Relaxed structures from a DFT study of Ca on Zn's site in Zn2SnO4 (P4122)

They can include metastable forms and reference structures, such as a clean host or a free molecule. Learned potentials proposed many of the starting structures, and made any amorphous part.

A periodic cell (1 Ca, 160 O, 40 Sn and 79 Zn atoms), relaxed in r2SCAN:
280
Lattice="6.133 12.266 -8.6148 6.133 12.266 8.6148 12.266 -6.133 -8.6148" pbc="T T T"
O 18.175 7.681 -15.255
Zn 16.952 6.11 -15.102
O 16.819 3.197 -13.001
O 16.837 6.068 -12.972
O 16.809 9.325 -13.029
Sn 15.329 4.701 -12.915
O 13.829 6.072 -12.861
Zn 18.399 10.902 -12.912
O 13.839 9.337 -12.836
O 19.945 9.479 -12.746
Zn 16.832 7.691 -11.84
Zn 13.64 -0.002 -10.771
Sn 13.695 3.061 -10.77
O 12.322 4.561 -10.822
O 15.187 4.551 -10.846
Zn 13.637 6.127 -10.764
Sn 13.697 9.193 -10.769
O 12.328 10.692 -10.83
O 15.193 10.681 -10.85
O 18.445 10.733 -10.778
Zn 19.778 12.283 -10.765
O 12.322 1.562 -10.718
O 15.19 1.573 -10.681
O 12.322 7.694 -10.714
O 15.191 7.707 -10.681
O 18.468 7.718 -10.724
Sn 19.828 9.247 -10.711
O 18.455 13.839 -10.711
O 21.331 13.855 -10.683
Zn 10.703 4.574 -9.698
Zn 16.822 4.559 -9.672
Zn 10.709 10.693 -9.71
Zn 16.827 10.714 -9.674
Zn 12.235 -4.77 -8.651
O 13.826 0.056 -8.669
O 13.838 2.922 -8.699
O 13.83 6.189 -8.668
O 7.71 9.055 -8.7
O 13.84 9.057 -8.698
O 7.715 12.335 -8.658
O 13.846 12.318 -8.673
O 19.968 12.334 -8.657
O 19.977 15.196 -8.7
O 10.699 0.058 -8.563
Zn 12.261 1.376 -8.619
Sn 15.326 1.428 -8.61
O 10.699 6.187 -8.564
O 16.83 6.191 -8.56
Zn 12.264 7.506 -8.615
Zn 18.392 7.511 -8.615
Sn 9.199 7.559 -8.618
Sn 15.329 7.563 -8.611
O 10.728 12.309 -8.603
Zn 12.283 13.631 -8.616
Zn 18.401 13.645 -8.612
Sn 15.339 13.701 -8.616
Sn 21.469 13.704 -8.614
O 10.685 2.926 -8.537
O 10.683 9.057 -8.535
O 16.818 9.057 -8.527
O 16.835 12.329 -8.55
O 16.825 15.196 -8.53
Zn 13.816 -1.56 -7.549
Zn 7.687 4.568 -7.544
Zn 13.817 4.569 -7.545
Zn 7.687 10.696 -7.546
Zn 13.818 10.703 -7.544
Zn 19.959 10.728 -7.519
Zn 19.948 16.839 -7.546
O 9.478 13.811 -6.633
Sn 10.758 -3.052 -6.504
Zn 10.895 -0.002 -6.462
O 9.34 1.573 -6.548
O 12.204 1.564 -6.52
O 15.467 1.572 -6.54
Sn 10.83 3.064 -6.468
Zn 10.886 6.13 -6.463
Zn 17.02 6.131 -6.461
O 6.076 7.697 -6.515
O 9.34 7.702 -6.55
O 12.202 7.699 -6.521
O 15.469 7.708 -6.543
O 18.337 7.697 -6.513
Sn 4.705 9.198 -6.463
Sn 10.826 9.198 -6.465
Sn 16.963 9.198 -6.458
Zn 10.9 12.268 -6.469
Zn 17.023 12.268 -6.458
O 12.243 13.839 -6.523
O 15.481 13.842 -6.545
O 18.344 13.833 -6.511
O 21.609 13.847 -6.543
Sn 10.866 15.341 -6.485
Sn 16.97 15.331 -6.46
Zn 17.017 18.39 -6.458
O 9.308 -1.554 -6.38
O 12.193 -1.596 -6.419
O 9.334 4.548 -6.383
O 12.203 4.564 -6.413
O 15.466 4.553 -6.381
O 6.071 10.705 -6.403
O 9.322 10.674 -6.352
O 12.198 10.703 -6.41
O 15.466 10.684 -6.381
O 18.335 10.7 -6.401
O 12.216 16.846 -6.403
O 15.47 16.815 -6.375
O 18.342 16.831 -6.402
O 21.599 16.819 -6.375
Zn 7.697 1.547 -5.392
Zn 13.819 1.57 -5.387
Zn 7.695 7.668 -5.389
Zn 13.819 7.69 -5.392
Ca 7.67 13.803 -5.381
Zn 13.84 13.821 -5.39
Zn 19.963 13.822 -5.389
Zn 19.93 19.957 -5.376
O 10.703 -0.065 -4.362
O 4.555 3.205 -4.392
O 10.687 3.198 -4.398
O 16.815 3.21 -4.389
O 4.564 6.07 -4.36
O 10.692 6.061 -4.366
O 16.828 6.074 -4.362
O 10.708 9.306 -4.388
O 16.817 9.339 -4.389
O 10.667 12.196 -4.351
O 16.826 12.205 -4.361
O 10.664 15.46 -4.401
O 16.821 15.47 -4.39
O 10.717 18.348 -4.359
O 16.831 18.335 -4.356
Zn 6.133 -1.379 -4.31
Sn 9.2 -1.438 -4.303
O 7.701 -0.064 -4.252
Sn 9.195 4.686 -4.312
Sn 15.324 4.704 -4.313
Zn 6.132 4.751 -4.309
Zn 12.262 4.753 -4.312
O 7.697 6.057 -4.255
O 13.823 6.075 -4.263
Zn 6.111 10.817 -4.272
Sn 9.213 10.757 -4.261
Sn 15.324 10.831 -4.313
Zn 12.258 10.901 -4.312
Zn 18.395 10.892 -4.306
O 13.826 12.208 -4.257
O 19.964 12.206 -4.256
Sn 9.209 17 -4.281
Zn 12.269 17.015 -4.304
Sn 15.331 16.962 -4.306
Zn 18.398 17.02 -4.306
O 13.839 -0.023 -4.245
O 7.71 3.191 -4.229
O 13.836 3.213 -4.227
O 7.72 9.265 -4.195
O 13.833 9.34 -4.236
O 19.972 9.336 -4.225
O 13.842 15.468 -4.224
O 19.979 15.469 -4.224
O 13.832 18.336 -4.248
O 7.68 12.042 -4.121
Zn 4.588 1.558 -3.247
Zn 10.712 1.559 -3.235
Zn 4.573 7.677 -3.22
Zn 10.694 7.66 -3.217
Zn 16.832 7.693 -3.235
Zn 10.711 13.82 -3.223
Zn 16.841 13.825 -3.236
Zn 10.711 19.969 -3.231
Zn 16.84 19.955 -3.233
Zn 7.51 -0.007 -2.154
Sn 7.567 3.057 -2.159
Sn 13.696 3.07 -2.156
O 9.06 4.544 -2.241
O 2.922 4.557 -2.24
O 6.194 4.558 -2.216
O 12.317 4.565 -2.214
O 15.184 4.556 -2.246
Zn 7.508 6.119 -2.151
Zn 13.63 6.13 -2.163
Sn 13.683 9.196 -2.169
Sn 19.828 9.2 -2.155
O 9.081 10.623 -2.193
O 6.175 10.659 -2.162
O 12.317 10.701 -2.214
O 15.178 10.69 -2.248
O 18.455 10.7 -2.208
Zn 13.64 12.261 -2.156
Sn 13.7 15.326 -2.155
O 12.327 16.826 -2.208
O 15.191 16.817 -2.236
O 9.08 16.857 -2.201
Zn 13.64 18.395 -2.154
Sn 13.697 21.461 -2.157
O 2.927 1.576 -2.103
O 6.197 1.558 -2.108
O 9.066 1.571 -2.072
O 6.181 7.674 -2.081
O 9.053 7.677 -2.054
O 12.313 7.693 -2.103
O 15.174 7.708 -2.091
O 18.454 7.697 -2.102
Sn 7.559 9.172 -2.129
Zn 7.494 12.238 -2.112
O 12.325 13.829 -2.099
O 15.194 13.84 -2.072
O 9.052 13.868 -2.068
O 12.323 19.962 -2.098
O 15.192 19.974 -2.072
Zn 4.575 4.583 -1.09
Zn 10.703 4.574 -1.083
Zn 16.828 4.568 -1.094
Zn 10.72 10.69 -1.057
Zn 16.824 10.719 -1.096
Zn 10.724 16.843 -1.061
Sn 3.111 1.429 -0.053
O 1.6 2.917 -0.085
O 7.718 2.923 -0.088
O 13.808 6.185 -0.066
O 7.702 9.038 -0.06
O 13.811 9.06 -0.099
O 13.829 12.323 -0.058
O 13.841 15.188 -0.085
O 13.831 18.453 -0.056
O 7.692 6.178 -0.046
O 16.791 6.18 0.016
Zn 6.129 7.497 0.015
Sn 9.194 7.549 0.013
Zn 12.253 7.511 0.001
Sn 15.303 7.564 -0.021
O 16.756 9.085 0.043
O 7.697 12.326 -0.049
Zn 12.267 13.639 0.002
Sn 9.203 13.697 0
Sn 15.332 13.695 -0.002
O 7.712 15.196 -0.046
Zn 12.268 19.774 0.002
O 4.589 2.942 0.05
O 4.557 6.184 0.062
O 10.695 6.18 0.06
O 4.546 9.05 0.093
O 10.682 9.045 0.095
O 10.7 12.322 0.055
O 10.693 15.189 0.087
O 10.704 18.463 0.064
O 10.69 21.329 0.083
Zn 7.696 4.563 1.073
Zn 7.683 10.697 1.072
Zn 13.803 10.7 1.062
O 15.398 7.723 2.046
O 6.066 7.695 2.109
O 9.33 7.7 2.081
O 12.188 7.692 2.107
O 9.34 13.839 2.071
O 12.207 13.825 2.102
Zn 4.745 6.13 2.156
Sn 4.695 9.196 2.158
Sn 10.821 9.192 2.16
O 6.068 10.697 2.206
O 9.329 10.683 2.237
O 12.197 10.692 2.207
Zn 10.885 12.261 2.153
Sn 10.835 15.328 2.155
O 9.342 16.82 2.24
O 12.207 16.829 2.206
Zn 10.891 18.399 2.157
O 3.192 4.529 2.251
Zn 7.685 7.684 3.233
Zn 7.692 13.82 3.225
O 10.68 9.337 4.228
O 10.697 12.2 4.25
Sn 9.192 10.831 4.306
Zn 6.128 10.891 4.307
Sn 9.196 16.963 4.307
O 7.704 9.335 4.389
O 7.693 12.206 4.361
O 6.191 10.697 6.407
O 9.054 10.686 6.375
Zn 7.506 12.259 6.463

A periodic cell (160 O, 40 Sn and 80 Zn atoms), relaxed in r2SCAN:
280
Lattice="6.133 12.266 -8.6148 6.133 12.266 8.6148 12.266 -6.133 -8.6148" pbc="T T T"
Zn 17.023 6.135 -15.074
O 18.339 7.702 -15.128
O 16.822 3.208 -13.005
O 16.833 6.074 -12.974
O 16.821 9.342 -13.005
Sn 15.331 4.702 -12.923
O 13.831 6.076 -12.867
Zn 18.398 10.891 -12.92
O 13.844 9.337 -12.839
O 19.976 9.336 -12.839
Zn 16.844 7.695 -11.85
O 15.192 4.556 -10.851
O 15.192 10.689 -10.852
Zn 13.643 -0.001 -10.767
Sn 13.7 3.065 -10.769
O 12.326 4.565 -10.822
Zn 13.643 6.132 -10.767
Sn 13.699 9.198 -10.769
Sn 19.832 9.197 -10.769
O 12.326 10.698 -10.821
O 18.459 10.698 -10.82
Zn 19.776 12.265 -10.767
O 12.326 1.566 -10.714
O 15.197 1.579 -10.685
O 12.325 7.698 -10.713
O 15.196 7.712 -10.685
O 18.457 7.698 -10.713
O 18.459 13.832 -10.714
O 21.33 13.845 -10.685
Zn 10.705 4.578 -9.697
Zn 16.839 4.578 -9.696
Zn 10.705 10.711 -9.697
Zn 16.838 10.712 -9.697
O 13.834 0.059 -8.667
O 13.844 2.926 -8.698
O 13.834 6.192 -8.668
O 7.711 9.057 -8.697
O 13.844 9.059 -8.698
O 7.7 12.324 -8.667
O 13.833 12.325 -8.668
O 19.966 12.325 -8.667
O 19.977 15.192 -8.698
Zn 12.267 -4.757 -8.613
O 10.702 0.058 -8.559
Zn 12.267 1.376 -8.613
Sn 15.335 1.432 -8.615
O 10.702 6.191 -8.559
O 16.834 6.191 -8.559
Zn 12.267 7.508 -8.613
Zn 18.4 7.509 -8.613
Sn 9.202 7.564 -8.615
Sn 15.335 7.566 -8.615
O 10.701 12.324 -8.56
O 16.835 12.324 -8.559
Zn 12.267 13.641 -8.613
Zn 18.4 13.642 -8.613
Sn 15.335 13.698 -8.616
Sn 21.468 13.698 -8.615
O 10.688 2.93 -8.532
O 10.688 9.063 -8.531
O 16.821 9.063 -8.531
O 16.821 15.196 -8.532
Zn 13.82 -1.562 -7.542
Zn 7.687 4.571 -7.542
Zn 13.821 4.572 -7.542
Zn 7.688 10.704 -7.542
Zn 13.82 10.705 -7.542
Zn 19.953 10.704 -7.542
Zn 19.954 16.838 -7.542
O 9.34 -4.555 -6.544
Sn 10.832 -3.063 -6.461
Zn 10.89 0.002 -6.459
O 9.34 1.578 -6.545
O 12.206 1.569 -6.514
O 15.474 1.578 -6.544
Sn 10.833 3.069 -6.462
Zn 10.89 6.134 -6.46
Zn 17.023 6.135 -6.459
O 6.073 7.701 -6.513
O 9.341 7.71 -6.544
O 12.206 7.701 -6.513
O 15.473 7.711 -6.544
O 18.339 7.702 -6.513
Sn 4.7 9.202 -6.462
Sn 10.833 9.201 -6.461
Sn 16.965 9.203 -6.461
Zn 10.889 12.267 -6.46
Zn 17.023 12.268 -6.459
O 9.34 13.843 -6.544
O 12.206 13.834 -6.514
O 15.473 13.844 -6.545
O 18.339 13.835 -6.514
O 21.607 13.844 -6.544
Sn 10.832 15.334 -6.462
Sn 16.966 15.335 -6.462
Zn 17.023 18.4 -6.46
O 9.335 -1.578 -6.377
O 12.207 -1.564 -6.405
O 9.335 4.554 -6.377
O 12.207 4.568 -6.406
O 15.469 4.556 -6.377
O 6.075 10.701 -6.406
O 9.335 10.687 -6.377
O 12.207 10.701 -6.406
O 15.468 10.688 -6.377
O 18.34 10.702 -6.405
O 12.206 16.833 -6.406
O 15.468 16.82 -6.377
O 18.34 16.834 -6.406
O 21.602 16.822 -6.378
Zn 7.694 1.555 -5.39
Zn 13.827 1.555 -5.389
Zn 7.694 7.688 -5.389
Zn 13.827 7.688 -5.389
Zn 7.693 13.821 -5.389
Zn 13.827 13.821 -5.39
Zn 19.96 13.821 -5.389
Zn 19.96 19.954 -5.389
O 10.699 -0.058 -4.36
O 4.555 3.207 -4.39
O 10.689 3.208 -4.391
O 16.822 3.208 -4.39
O 4.566 6.074 -4.36
O 10.699 6.074 -4.36
O 16.833 6.074 -4.36
O 10.688 9.34 -4.39
O 16.821 9.342 -4.39
O 10.699 12.207 -4.36
O 16.832 12.208 -4.36
O 10.687 15.473 -4.39
O 16.822 15.474 -4.391
O 10.699 18.339 -4.36
O 16.831 18.34 -4.36
Zn 6.132 -1.376 -4.306
Sn 9.197 -1.432 -4.308
O 7.697 -0.058 -4.252
O 13.83 -0.058 -4.251
Sn 9.197 4.701 -4.308
Sn 15.331 4.702 -4.308
Zn 6.132 4.757 -4.306
Zn 12.265 4.758 -4.306
O 7.697 6.075 -4.251
O 13.831 6.076 -4.252
Sn 9.197 10.833 -4.307
Sn 15.33 10.835 -4.308
Zn 6.133 10.89 -4.305
Zn 12.265 10.891 -4.306
Zn 18.398 10.891 -4.305
O 7.698 12.208 -4.251
O 13.83 12.208 -4.252
O 19.964 12.208 -4.251
Sn 9.197 16.967 -4.308
Zn 12.265 17.023 -4.306
Sn 15.33 16.967 -4.308
Zn 18.398 17.024 -4.306
O 13.83 18.341 -4.251
O 7.711 3.203 -4.225
O 13.845 3.204 -4.224
O 7.711 9.336 -4.224
O 13.844 9.337 -4.224
O 19.976 9.336 -4.224
O 13.844 15.469 -4.224
O 19.978 15.47 -4.224
Zn 4.578 1.561 -3.234
Zn 10.712 1.562 -3.235
Zn 4.579 7.695 -3.235
Zn 10.712 7.694 -3.235
Zn 16.844 7.695 -3.235
Zn 10.711 13.827 -3.234
Zn 16.845 13.828 -3.235
Zn 10.712 19.96 -3.235
Zn 16.845 19.96 -3.235
Zn 7.509 -0.001 -2.152
Sn 7.566 3.064 -2.155
Sn 13.7 3.065 -2.154
O 2.925 4.555 -2.236
O 6.193 4.564 -2.206
O 9.059 4.555 -2.237
O 12.326 4.566 -2.207
O 15.192 4.556 -2.237
Zn 7.509 6.131 -2.152
Zn 13.643 6.133 -2.152
Sn 7.567 9.196 -2.154
Sn 13.699 9.198 -2.154
Sn 19.832 9.197 -2.154
O 6.193 10.697 -2.206
O 9.059 10.688 -2.236
O 12.326 10.698 -2.206
O 15.192 10.689 -2.237
O 18.459 10.698 -2.205
Zn 7.509 12.264 -2.152
Zn 13.642 12.265 -2.152
Sn 13.699 15.33 -2.155
O 9.058 16.821 -2.236
O 12.326 16.83 -2.206
O 15.192 16.821 -2.237
Zn 13.642 18.397 -2.152
Sn 13.7 21.462 -2.154
O 2.929 1.577 -2.07
O 6.192 1.565 -2.099
O 9.064 1.578 -2.07
O 6.192 7.697 -2.098
O 9.064 7.71 -2.07
O 12.325 7.698 -2.098
O 15.197 7.712 -2.07
O 18.457 7.698 -2.098
O 9.062 13.843 -2.07
O 12.324 13.831 -2.099
O 15.197 13.844 -2.07
O 12.325 19.963 -2.098
O 15.197 19.976 -2.07
Zn 4.572 4.578 -1.082
Zn 10.705 4.578 -1.083
Zn 16.839 4.578 -1.081
Zn 10.705 10.711 -1.082
Zn 16.838 10.712 -1.082
Zn 10.705 16.844 -1.082
O 1.577 2.925 -0.083
O 7.71 2.925 -0.083
O 7.7 6.191 -0.052
O 13.834 6.192 -0.053
O 7.711 9.057 -0.082
O 13.844 9.059 -0.083
O 7.7 12.324 -0.052
O 13.834 12.325 -0.053
O 7.71 15.191 -0.083
O 13.843 15.19 -0.083
O 13.833 18.457 -0.052
Sn 3.068 1.431 0
Zn 6.134 7.508 0.002
Zn 12.267 7.508 0.002
Sn 9.202 7.564 0
Sn 15.335 7.566 -0.001
Zn 12.267 13.641 0.002
Sn 9.201 13.697 0
Sn 15.335 13.698 -0.001
Zn 12.267 19.774 0.002
O 4.553 2.929 0.083
O 4.569 6.191 0.056
O 10.702 6.191 0.055
O 16.834 6.191 0.056
O 4.556 9.063 0.083
O 10.688 9.063 0.083
O 16.821 9.064 0.084
O 10.701 12.324 0.055
O 10.687 15.195 0.083
O 10.702 18.457 0.056
O 10.689 21.329 0.083
Zn 7.687 4.571 1.072
Zn 7.688 10.704 1.073
Zn 13.82 10.705 1.073
O 6.073 7.701 2.102
O 9.341 7.71 2.071
O 12.206 7.701 2.101
O 9.34 13.843 2.071
O 12.206 13.834 2.101
O 3.202 4.554 2.238
Zn 4.756 6.134 2.155
Sn 4.7 9.202 2.153
Sn 10.833 9.201 2.153
O 6.074 10.701 2.209
O 9.335 10.687 2.238
O 12.207 10.701 2.209
Zn 10.889 12.267 2.155
Sn 10.832 15.334 2.153
O 9.335 16.82 2.238
O 12.206 16.833 2.209
Zn 10.889 18.4 2.155
Zn 7.694 7.688 3.226
Zn 7.693 13.821 3.226
O 10.688 9.34 4.224
Sn 9.197 10.833 4.307
Zn 6.133 10.89 4.309
O 10.698 12.207 4.255
Sn 9.197 16.967 4.307
O 7.711 9.335 4.391
O 7.698 12.208 4.364
O 6.193 10.697 6.409
O 9.059 10.688 6.378
Zn 7.509 12.264 6.463

A periodic cell (64 O, 16 Sn and 32 Zn atoms), relaxed in HSE06:
112
Lattice="6.133 6.133 -8.6148 6.133 -6.133 -8.6148 -6.133 6.133 -8.6148" pbc="T T T"
Zn 4.745 6.133 -23.691
O 4.547 3.2 -21.631
O 4.56 6.058 -21.587
Zn 6.133 4.746 -21.537
O 7.719 3.2 -21.443
O 2.932 4.547 -19.477
Sn 7.577 3.067 -19.383
O 6.208 4.56 -19.433
O 2.932 1.586 -19.289
O 6.209 1.573 -19.334
O 9.065 1.586 -19.289
O 2.932 7.719 -19.289
Zn 4.58 4.58 -18.306
O 1.573 0.075 -17.279
O 7.706 0.075 -17.279
O 1.586 2.932 -17.324
O 7.719 2.933 -17.324
O 1.573 6.208 -17.279
O 1.586 9.066 -17.324
O 4.56 0.075 -17.18
O 10.693 0.075 -17.18
Sn 3.067 1.444 -17.229
Zn 6.133 1.387 -17.23
Sn 9.2 1.444 -17.229
O 4.56 6.208 -17.18
Sn 3.066 7.577 -17.23
O 4.547 2.932 -17.136
Zn 1.553 4.58 -16.153
O 3.201 1.586 -15.17
O 9.334 1.586 -15.17
O 3.201 7.719 -15.17
Zn 4.745 0 -15.076
O -0.075 1.573 -15.125
O 6.058 1.573 -15.125
Sn -1.444 3.066 -15.076
Sn 4.689 3.067 -15.076
Zn -1.388 6.133 -15.076
Zn 4.745 6.133 -15.076
O -0.075 7.706 -15.125
Sn -1.444 9.199 -15.076
O 3.201 -1.586 -14.981
O 9.334 -1.586 -14.981
O 3.201 4.547 -14.981
O -0.075 4.56 -15.026
O 6.057 4.56 -15.026
O -0.075 10.693 -15.026
Zn 1.554 1.553 -13.999
Zn 7.686 1.553 -13.999
Zn 1.554 7.686 -13.999
O 4.547 -2.932 -13.016
O 4.56 -0.075 -12.972
O -1.586 3.201 -13.016
O 4.547 3.2 -13.016
O -1.573 6.058 -12.972
O 4.56 6.058 -12.972
Sn 3.066 -1.444 -12.922
Zn 6.133 -1.387 -12.922
Sn 9.199 -1.444 -12.922
O 1.573 -0.075 -12.873
O 7.706 -0.075 -12.873
Zn 0 4.746 -12.922
Sn 3.066 4.689 -12.922
Zn 6.133 4.746 -12.922
O 1.573 6.058 -12.873
O 7.719 -2.932 -12.828
O 1.586 3.201 -12.828
O 7.719 3.201 -12.828
Zn -1.553 1.553 -11.846
Zn 4.579 1.553 -11.846
Zn -1.553 7.686 -11.846
O 2.932 -1.586 -10.863
O -3.201 4.547 -10.863
O 2.932 4.547 -10.863
Sn 7.577 -3.066 -10.769
O 6.208 -1.573 -10.818
Zn 1.388 0 -10.768
Zn 7.521 0 -10.768
Sn 1.444 3.067 -10.769
Sn 7.577 3.067 -10.769
O 0.075 4.56 -10.818
O 6.208 4.56 -10.818
Zn 1.388 6.133 -10.768
O 6.209 -4.56 -10.719
O 0.076 1.573 -10.719
O 2.932 1.586 -10.674
O 6.209 1.573 -10.719
Zn 4.58 -1.553 -9.691
Zn -1.553 4.58 -9.691
Zn 4.579 4.58 -9.691
O 1.573 0.075 -8.664
O 1.586 2.932 -8.709
Zn 6.133 -4.746 -8.615
O 4.56 0.075 -8.565
Zn 0 1.387 -8.615
Sn 3.067 1.444 -8.615
Zn 6.133 1.387 -8.615
O 4.547 -3.201 -8.521
O -1.586 2.932 -8.521
O 4.547 2.932 -8.521
Zn 1.554 -1.553 -7.538
Zn -4.579 4.58 -7.538
Zn 1.554 4.58 -7.538
O 3.201 1.586 -6.555
O -0.075 1.573 -6.511
Sn -1.444 3.067 -6.461
O 3.201 -1.586 -6.367
O -0.075 4.56 -6.412
Zn 1.553 1.553 -5.384
Sn 3.066 -1.444 -4.307
O 1.573 -0.075 -4.258
Zn -1.554 1.553 -3.231
Zn 1.389 0 -2.154

A periodic cell (1 Ca, 64 O, 16 Sn and 31 Zn atoms), relaxed in HSE06:
112
Lattice="6.133 6.133 -8.6148 6.133 -6.133 -8.6148 -6.133 6.133 -8.6148" pbc="T T T"
Zn 4.687 6.119 -23.712
O 6.057 4.567 -23.641
O 4.548 3.205 -21.632
O 4.559 6.065 -21.584
Sn 3.064 4.699 -21.531
Zn 6.113 4.698 -21.515
O 7.723 3.155 -21.429
Zn 4.568 7.695 -20.455
O 2.925 4.557 -19.475
Sn 7.564 3.056 -19.373
O 6.192 4.541 -19.409
O 2.929 1.59 -19.315
O 6.193 1.569 -19.332
O 9.051 1.571 -19.292
O 2.928 7.724 -19.287
Zn 4.572 4.585 -18.303
O 1.589 0.086 -17.265
O 7.694 0.066 -17.279
Sn 3.102 1.447 -17.274
O 1.604 2.933 -17.321
O 7.696 2.927 -17.319
O 1.572 6.214 -17.279
O 1.585 9.069 -17.322
O 4.576 0.068 -17.204
O 10.665 0.063 -17.202
Zn 6.138 1.382 -17.224
Sn 9.18 1.437 -17.24
O 4.569 2.951 -17.157
O 4.557 6.215 -17.179
Sn 3.065 7.582 -17.228
Zn 1.551 4.59 -16.16
Zn 7.676 4.58 -16.169
Zn 1.556 10.708 -16.154
O -0.224 1.563 -15.237
O 3.328 1.564 -15.246
O 9.281 1.599 -15.184
O 3.207 7.716 -15.17
Zn 4.755 0.011 -15.077
O 6.08 1.586 -15.123
Sn 4.718 3.085 -15.091
Zn -1.377 6.136 -15.078
Zn 4.742 6.146 -15.074
O -0.075 7.709 -15.129
Sn -1.441 9.203 -15.079
O 3.193 -1.592 -14.96
O 6.05 -1.562 -15.015
O 9.332 -1.578 -14.978
O -0.084 4.54 -15.039
O 3.191 4.535 -14.974
O 6.063 4.584 -15.024
Ca 1.537 1.545 -14.002
Zn 7.68 1.562 -13.993
Zn 1.555 7.686 -14.003
O 4.57 -2.949 -13.008
O 4.534 -0.075 -12.956
O -1.599 3.197 -13.034
O 4.528 3.198 -13.021
O -1.57 6.059 -12.979
O 4.575 6.07 -12.971
Sn 3.081 -1.501 -12.885
Zn 6.13 -1.369 -12.916
O 7.704 -0.066 -12.866
Sn 3.075 4.723 -12.903
Zn 0.003 4.762 -12.918
Zn 6.139 4.754 -12.921
O 1.579 6.087 -12.872
O 7.718 -2.922 -12.827
O 1.558 -0.214 -12.76
O 7.71 3.213 -12.826
O 1.555 3.333 -12.751
Zn -1.546 7.686 -11.855
Zn 4.582 1.559 -11.835
Zn 4.573 7.684 -11.826
O -3.206 4.553 -10.863
Sn 7.572 -3.059 -10.766
O 2.944 -1.627 -10.832
O 6.208 -1.566 -10.814
Zn 7.518 0.005 -10.766
Sn 7.574 3.072 -10.767
O 0.06 4.583 -10.791
O 2.942 4.576 -10.838
O 6.209 4.565 -10.817
Zn 1.374 6.145 -10.773
O 6.209 -4.557 -10.71
Zn 1.369 -0.017 -10.742
O 0.079 1.595 -10.728
O 2.925 1.612 -10.671
O 6.208 1.579 -10.716
Sn 1.438 3.109 -10.724
Zn 4.577 -1.55 -9.689
Zn -1.561 4.58 -9.69
Zn 4.578 4.578 -9.694
O 1.57 0.082 -8.671
O 1.583 2.938 -8.68
Zn 6.108 -4.76 -8.641
O 4.559 0.08 -8.565
Zn -0.006 1.392 -8.616
Sn 3.068 1.447 -8.613
Zn 6.131 1.39 -8.615
O 4.498 -3.184 -8.549
O -1.588 2.936 -8.518
O 4.55 2.933 -8.521
Zn 1.545 4.594 -7.526
O 3.203 1.593 -6.553
Sn 4.624 -3.044 -6.495
O -0.072 1.583 -6.513
Sn -1.443 3.072 -6.459
O 3.177 -1.556 -6.371
Zn 1.553 1.561 -5.383
Sn 3.066 -1.437 -4.307
O 1.577 -0.064 -4.253
Zn 1.388 0.002 -2.149

A periodic cell (1 Ca, 64 O, 16 Sn and 31 Zn atoms, charge +2), relaxed in HSE06:
112
Lattice="6.133 6.133 -8.6148 6.133 -6.133 -8.6148 -6.133 6.133 -8.6148" pbc="T T T"
O 6.051 4.591 -23.598
O 4.515 3.171 -21.638
O 4.669 6.069 -21.582
O 7.718 3.405 -21.519
Zn 6.005 4.519 -21.507
Sn 3.085 4.705 -21.522
Zn 4.417 7.675 -20.376
O 2.975 4.526 -19.461
O 6.192 4.598 -19.459
O 6.195 1.659 -19.375
Sn 7.596 3.124 -19.438
O 2.938 1.555 -19.25
O 9.046 1.674 -19.349
O 2.888 7.679 -19.236
Zn 4.552 4.542 -18.246
O 7.657 2.995 -17.383
O 7.648 0.115 -17.313
O 10.609 0.093 -17.256
Zn 6.096 1.459 -17.266
Sn 9.138 1.479 -17.286
O 1.605 2.876 -17.278
O 1.602 9.033 -17.282
O 4.575 0.068 -17.177
Sn 3.017 1.343 -17.193
O 1.587 6.165 -17.239
O 4.601 6.185 -17.174
Zn 0.021 7.486 -17.203
Sn 3.07 7.533 -17.187
O 4.446 2.853 -16.99
Zn 1.538 4.53 -16.116
Zn 7.655 4.569 -16.117
Zn 1.559 10.69 -16.115
O -0.298 1.592 -15.337
Zn 10.773 -0.016 -15.195
O 9.229 1.628 -15.233
Zn 4.95 -0.07 -15.135
O 6.064 1.589 -15.113
Zn -1.398 6.157 -15.055
O -0.072 7.729 -15.115
O 3.241 7.668 -15.142
Sn -1.445 9.211 -15.102
O 9.348 -1.553 -14.977
O 3.232 1.191 -14.969
Sn 4.707 3.056 -14.961
O 6.055 4.545 -14.979
O -0.122 4.555 -15.038
Zn 4.754 6.102 -15.049
O 3.195 4.48 -14.937
O 2.356 0.522 -14.028
Zn 7.688 1.566 -13.975
Zn 1.572 7.721 -14.032
Ca 0.573 1.562 -13.388
O -1.574 3.111 -13.069
O 4.568 -2.931 -13.013
Sn 3.193 -1.377 -13.048
O -1.572 6.031 -12.958
O 4.586 6.067 -12.95
Zn 6.216 -1.442 -12.901
O 4.721 -0.103 -12.937
O 4.526 3.199 -12.948
Sn -3.045 4.643 -12.886
Zn 0.022 4.811 -12.94
Sn 3.07 4.753 -12.88
Zn 6.156 4.762 -12.884
O 1.587 6.155 -12.86
O 7.754 -2.932 -12.798
O 7.763 -0.059 -12.845
O 7.727 3.184 -12.785
O 1.551 3.4 -12.751
Zn 4.586 1.536 -11.82
Zn -1.588 7.645 -11.83
O 2.854 -1.389 -11.005
O 0.165 1.537 -10.996
O 6.24 -1.59 -10.792
O -3.182 4.493 -10.835
O 0.044 4.58 -10.776
O 2.927 4.608 -10.821
O 6.213 4.56 -10.804
Zn 1.318 6.175 -10.783
O 6.223 -4.557 -10.712
Sn 7.61 -3.078 -10.73
Zn 7.501 -0.009 -10.738
O 2.897 1.59 -10.677
O 6.2 1.562 -10.674
Sn 1.454 3.14 -10.721
Sn 7.555 3.061 -10.722
Zn 1.356 -0.024 -10.552
Zn 4.578 -1.488 -9.748
Zn -1.56 4.547 -9.653
Zn 4.579 4.591 -9.714
Zn 6.082 -4.774 -8.679
O 1.557 2.915 -8.693
O -4.597 6.147 -8.663
O 4.408 -3.11 -8.623
O 1.566 0.099 -8.598
O 4.549 0.088 -8.568
Sn 3.083 1.465 -8.613
Zn 0.017 1.394 -8.518
O -1.523 2.846 -8.531
O 4.537 2.957 -8.526
Zn 1.584 4.617 -7.573
Sn 4.569 -3.003 -6.58
O 3.215 1.603 -6.554
O -0.034 1.52 -6.456
Sn -1.381 3.005 -6.454
O -2.848 4.434 -6.444
O 0.003 4.493 -6.407
O 3.151 -1.543 -6.343
Zn 1.599 1.533 -5.338
O 1.613 -0.093 -4.221
Zn -1.528 1.567 -3.225
Zn 1.393 -0.011 -2.157
